Relaxed structures: amorphous Co60Si20B11Y9

A learned potential made each cell by melting and quenching, and DFT then relaxed it at 0 K.

A cell of the glass, with its volume free (11 B, 60 Co, 20 Si and 9 Y atoms), relaxed in r2SCAN:
100
Lattice="10.6174 0 0 0 10.6174 0 0 0 10.6174" pbc="T T T"
Co 10.547 3.524 0.219
Co 6.629 5.139 0.192
Co 1.463 5.517 0.155
Co 0.904 1.049 0.371
Co 4.053 4.649 0.422
Co 0.776 8.146 0.419
Co 9.467 9.999 0.414
Y 9.23 5.841 0.812
Co 2.87 9.78 0.775
Si 8.04 3.4 1.03
Co 7.633 1.216 1.282
Co 3.544 1.722 1.325
B 0.742 9.935 1.282
Si 5.448 0.513 1.48
B 0.669 6.872 1.793
Si 6.797 7.063 1.79
Si 7.603 9.672 1.81
Si 1.18 2.598 1.869
Co 5.457 8.857 1.891
Y 3.232 6.956 2.02
Co 9.261 8.204 2.131
Co 3.023 3.963 2.421
Co 0.945 4.885 2.383
Co 1.841 0.426 2.641
Y 5.856 4.548 2.739
Co 9.577 3.527 2.812
Co 0.799 8.675 2.897
B 3.022 2.121 3.201
Co 5.015 2.09 3.211
Co 7.51 2.503 3.24
Co 4.087 10.448 3.17
Y 9.778 0.518 3.343
Co 10.356 6.55 3.482
Co 6.576 0.298 3.649
Co 8.069 6.273 3.583
B 4.475 8.529 3.684
Co 7.366 8.691 3.852
Co 5.668 7.003 3.997
Co 1.238 2.707 4.092
Co 2.527 9.09 4.177
Si 2.225 5.075 4.413
Si 8.305 4.07 4.727
Co 10.542 4.668 4.747
Co 9.471 8.453 4.72
Si 2.469 0.873 4.775
Co 3.618 3.283 4.852
Co 3.469 7.22 5.017
B 7.85 10.195 5.12
Co 4.707 0.941 5.232
B 7.219 7.163 5.23
B 10.23 2.647 5.338
Co 5.982 2.931 5.303
Co 1.102 7.141 5.258
Co 5.398 9.327 5.264
Si 4.686 5.272 5.396
Co 8.299 1.848 5.471
Co 9.084 6.335 5.72
Co 6.87 5.333 5.82
Si 0.71 9.411 5.769
Co 0.8 1.122 6.146
Co 2.958 9.867 6.314
Co 1.21 3.566 6.394
Co 7.64 8.644 6.406
Co 9.361 10.407 6.404
Co 6.651 0.549 6.458
Co 2.763 5.418 6.695
B 9.798 1.798 6.879
Co 9.249 3.843 6.89
Si 0.333 5.67 6.874
B 4.757 10.324 6.971
Si 7.042 3.264 7.334
Co 2.13 7.824 7.35
Co 10.073 7.881 7.288
Y 3.31 2.062 7.378
Y 4.955 7.558 7.389
Co 5.091 4.427 7.532
Co 8.31 1.448 8.141
Y 7.672 6.088 8.401
Co 8.503 9.54 8.363
Co 6.161 10.021 8.369
Co 0.215 2.544 8.531
Si 1.715 4.342 8.573
Y 0.789 10.169 8.627
Co 3.772 9.99 8.693
Co 10.229 5.088 8.91
B 3.814 4.107 9.026
Co 3.271 6.057 9.014
Si 0.904 6.956 9.055
Co 8.48 3.544 9.387
B 5.15 5.234 9.37
Si 9.496 8.115 9.718
Si 2.912 8.131 9.779
Si 7.463 0.057 10.018
Si 2.946 0.94 9.964
Y 5.723 2.519 9.95
Si 9.422 1.546 10.243
Co 2.44 3.126 10.324
Si 5.158 9.134 10.258
Co 5.118 6.886 10.54
Co 7.369 8.34 10.569

A cell of the glass, with its volume free (11 B, 60 Co, 20 Si and 9 Y atoms), relaxed in r2SCAN:
100
Lattice="10.6177 0 0 0 10.6177 0 0 0 10.6177" pbc="T T T"
Co 7.429 0.001 0.29
B 6.045 8.671 0.311
Y 9.668 2.237 0.397
Si 8.944 5.184 0.351
Si 2.27 2.655 0.73
Co 4.68 3.163 0.731
Co 0.917 4.522 0.677
Co 0.05 6.717 0.747
Co 4.316 6.754 0.666
Co 6.791 6.785 0.677
Co 4.335 9.586 0.877
B 5.267 5.085 1.277
Co 8.886 8.851 1.333
Co 2.39 8.254 1.461
Co 7.173 4.326 1.605
Si 0.063 10.445 1.58
Co 2.318 0.296 1.792
Co 6.737 1.911 1.807
Co 3.249 4.916 1.918
Co 4.627 1.038 2.097
Si 5.468 7.929 2.209
Co 6.449 9.908 2.23
Co 9.695 4.438 2.326
Co 8.645 0.501 2.406
Si 0.244 8.111 2.433
Si 1.201 3.901 2.718
Si 5.211 3.593 2.83
Co 3.04 2.666 3.045
Co 1.274 6.156 3.001
Si 8.483 2.736 3.087
Co 5.646 5.88 3.052
Y 8.3 6.793 3.051
Co 3.944 9.39 3.133
Co 3.467 6.959 3.157
B 7.878 9.625 3.504
Co 1.7 9.256 3.839
Co 9.765 9.39 3.878
Co 6.739 0.759 4.019
Y 0.405 1.483 3.967
Si 3.247 0.611 4.126
Co 6.937 3.9 4.327
Co 4.934 2.177 4.511
Co 0.19 7.286 4.723
Co 1.827 4.449 4.793
Y 5.715 8.266 4.967
Y 9.726 4.672 5.053
B 6.919 5.838 5.172
Si 2.482 7.393 5.169
Co 8.415 1.853 5.278
Y 4.348 5.032 5.255
Co 8.031 9.945 5.5
B 6.547 2.297 5.61
Co 2.772 2.28 5.656
Co 3.352 9.49 5.728
B 9.751 8.748 5.779
Co 8.246 7.292 5.935
Co 5.586 0.255 6.142
Co 10.181 0.136 6.225
Si 1.811 0.286 6.245
B 1.227 3.464 6.409
Co 1.455 5.857 6.626
Co 1.049 8.711 6.59
Si 4.822 2.48 6.747
Si 9.976 2.409 6.782
Co 6.15 6.542 7.016
Si 10.126 6.879 7.001
Y 7.279 4.193 7.319
Co 3.369 7.287 7.312
Co 6.856 9.035 7.365
Co 2.842 3.862 7.548
Si 4.587 9.164 7.586
Co 1.323 1.853 7.737
Co 3.722 0.853 7.797
Co 9.309 8.884 7.791
B 7.841 7.351 7.888
Y 7.738 0.901 8.064
Si 4.493 5.416 8.141
Si 0.174 10.569 8.349
B 2.471 5.832 8.409
Co 2.326 9.741 8.384
Y 0.242 4.456 8.747
Co 1.066 7.365 8.683
Co 4.847 3.023 8.895
B 2.734 2.477 9.064
Co 5.539 7.448 9.125
Co 7.68 6.019 9.297
Co 5.467 10.024 9.452
Co 7.564 8.602 9.632
Si 9.493 7.457 9.682
Co 3.337 8.22 9.686
Co 3.114 4.459 9.93
Co 5.64 5.057 9.994
Co 9.473 10.082 10.035
Co 1.263 0.787 10.134
Co 7.27 3.427 10.05
Co 3.668 1.08 10.277
Si 5.887 1.535 10.297
Co 0.834 8.936 10.439
B 2.596 9.953 10.535
Si 2.112 6.363 10.613

A cell of the glass, with its volume free (11 B, 60 Co, 20 Si and 9 Y atoms), relaxed in r2SCAN:
100
Lattice="10.6118 0 0 0 10.6118 0 0 0 10.6118" pbc="T T T"
Si 6.361 8.127 0.219
Co 4.759 9.853 0.366
Co 2.692 0.734 0.568
Co 0.681 9.361 0.663
B 1.351 4.742 0.83
Co 1.681 6.923 0.781
Si 8.256 4.987 0.853
Co 8.855 9.322 0.864
Co 2.944 8.817 1.126
Co 7.808 1.162 1.244
Si 5.324 1.347 1.318
Co 4.137 3.485 1.545
Si 4.059 6.219 1.479
Co 10.186 0.697 1.648
Co 6.46 6.151 1.657
Co 9.445 3.295 1.755
Co 10.037 7.362 1.794
Co 6.582 9.874 1.882
Si 0.043 5.154 2.308
Si 7.853 7.901 2.321
Co 5.179 8.048 2.304
B 1.047 8.258 2.421
Y 1.549 2.576 2.547
Co 2.376 5.17 2.482
B 10.358 9.465 2.563
Co 4.159 10.208 2.742
Co 1.741 10.28 2.742
Y 6.728 3.486 2.828
B 8.991 1.682 2.894
Co 2.802 7.733 3.125
Co 8.662 5.719 3.193
Co 8.606 10.24 3.189
Co 4.301 1.91 3.431
B 3.832 3.893 3.511
Co 6.427 0.702 3.643
Co 4.439 5.907 3.716
Si 6.587 6.446 3.902
Co 0.743 6.578 3.955
Co 9.51 3.273 4.139
Co 10.586 0.842 4.23
Co 9.214 7.923 4.239
Co 6.81 8.956 4.349
B 2.983 9.398 4.292
Co 0.885 9.005 4.495
Si 2.452 4.97 4.71
Co 4.587 8.197 4.673
Si 2.397 0.869 4.84
Co 8.159 1.568 4.817
Co 4.708 0.108 5.036
Si 5.26 4.406 5.165
Si 9.866 5.366 5.18
Co 7.612 4.687 5.3
Co 0.988 2.957 5.354
B 8.128 6.632 5.446
Co 2.569 7.291 5.47
Co 9.135 9.93 5.481
Co 5.894 2.264 5.577
Co 3.392 2.924 5.558
Co 6.011 6.628 6.084
Co 2.736 9.592 6.235
Co 1.241 5.276 6.518
Co 7.849 8.301 6.509
Co 5.596 9.098 6.481
Si 0.554 10.335 6.486
Co 9.709 1.516 6.561
Co 3.83 5.416 6.641
Co 9.852 3.779 6.737
Si 7.778 3.015 6.76
Y 10.59 7.656 6.831
Co 4.324 0.571 7.2
Co 6.022 4.337 7.302
Y 7.173 0.367 7.372
B 2.391 6.712 7.395
Co 4.111 7.722 7.463
Y 1.755 1.802 7.789
Si 4.584 2.729 7.76
Y 8.25 5.732 8.022
B 5.343 6.163 7.98
Co 2.753 4.203 8.308
Si 0.404 4.39 8.53
Co 6.381 7.773 8.583
Co 9.923 10.354 8.638
B 3.529 6.094 8.691
Si 5.027 9.545 8.748
Si 8.446 8.632 8.836
Co 1.468 6.294 9.013
Y 2.162 9.155 9.005
Y 8.944 2.668 9.523
Co 4.803 1.116 9.552
Y 5.691 4.589 10.02
Si 10.417 7.57 10.047
Co 7.124 10.197 9.989
Si 3.365 2.782 10.1
Co 4.272 7.367 10.088
Si 0.547 0.897 10.245
Co 1.147 3.132 10.274
B 9.059 0.342 10.455
Co 3.004 5.053 10.519
Co 8.241 7.027 10.518
Co 10.31 5.287 10.58

A cell of the glass, with its volume free (11 B, 60 Co, 20 Si and 9 Y atoms), relaxed in r2SCAN:
100
Lattice="10.654 0 0 0 10.654 0 0 0 10.654" pbc="T T T"
Si 8.368 2.789 0.113
Co 5.395 9.411 0.075
Co 1.001 10.197 0.14
Co 6.08 5.608 0.189
Co 3.245 2.29 0.45
B 1.895 6.525 0.463
Co 0.791 2.197 0.615
Co 0.05 6.059 0.786
Co 9.54 8.536 0.759
Co 3.394 7.885 0.877
Co 3.271 10.482 1.032
Si 4.807 3.832 1.051
Y 5.994 1.198 1.152
Co 8.357 6.555 1.359
Co 5.751 7.466 1.481
Co 7.195 3.992 1.603
Si 7.246 9.188 1.709
Y 9.428 0.504 1.828
Co 9.507 4.052 2.011
B 5.066 5.525 2.213
Si 1.716 0.888 2.306
Y 2.307 4.891 2.495
Co 4.676 9.389 2.473
Co 3.725 2.233 2.675
Y 1.333 8.481 2.767
Co 6.851 6.023 2.964
Co 4.061 7.149 2.993
Si 0.223 2.627 3.061
Si 10.024 6.149 3.058
Co 8.748 8.156 3.111
Co 5.48 3.722 3.267
Si 7.389 2.407 3.353
Co 7.512 0.051 3.833
Co 3.158 0.215 4.002
Co 6.36 8.21 3.952
Co 5.431 1.528 4.185
Co 2.083 2.662 4.227
Co 7.949 4.461 4.313
Co 0.621 0.598 4.369
B 2.676 6.698 4.395
Si 9.593 9.718 4.41
Co 10.607 4.47 4.522
Si 5.262 10.094 4.529
Co 9.197 2.111 4.586
B 1.047 6.195 4.633
Si 8.017 6.675 4.855
Co 3.698 8.487 4.92
Si 4.087 3.106 5.106
Y 5.099 5.785 5.095
Co 10.136 7.411 5.227
B 2.267 1.173 5.495
Co 2.364 4.882 5.508
Si 1.801 9.711 5.615
B 8.584 0.487 5.708
Si 0.453 2.655 5.807
Co 1.828 7.432 6.119
Si 9.08 3.938 6.187
Si 5.695 8.401 6.241
Co 6.754 10.401 6.156
Y 6.683 2.578 6.366
Co 8.102 8.31 6.438
Co 10.149 9.9 6.56
Co 2.45 2.752 6.699
Co 1.125 0.851 7.068
Y 4.153 0.255 7.151
Co 9.502 1.701 7.167
Co 4.406 3.95 7.311
Si 3.313 5.894 7.343
Co 3.92 7.989 7.53
Co 10.328 7.823 7.594
Y 0.535 5.168 7.697
Co 8.255 10.456 7.821
Y 7.165 5.953 7.864
Co 1.51 9.404 7.967
B 1.933 7.48 8.138
Co 6.289 8.995 8.345
Co 8.885 3.514 8.541
B 8.27 8.449 8.519
Co 0.65 2.555 8.78
Si 2.868 3.005 8.832
Co 7.27 1.599 8.925
B 0.523 0.468 8.967
Co 4.905 1.981 9.158
Co 9.949 9.493 9.247
B 5.939 0.133 9.306
Co 2.446 0.83 9.337
Si 4.378 4.827 9.39
Co 2.976 6.566 9.484
Co 3.252 9.128 9.536
Co 9.468 7.06 9.614
Co 9.475 1.171 9.684
Co 6.448 3.666 9.661
Si 5.017 7.46 9.654
B 4.266 0.28 9.973
Co 0.992 7.931 9.999
Co 7.746 10.056 10.141
Co 8.473 5.087 10.237
Co 7.291 7.664 10.209
Si 10.501 4.044 10.407
Co 2.068 4.493 10.362
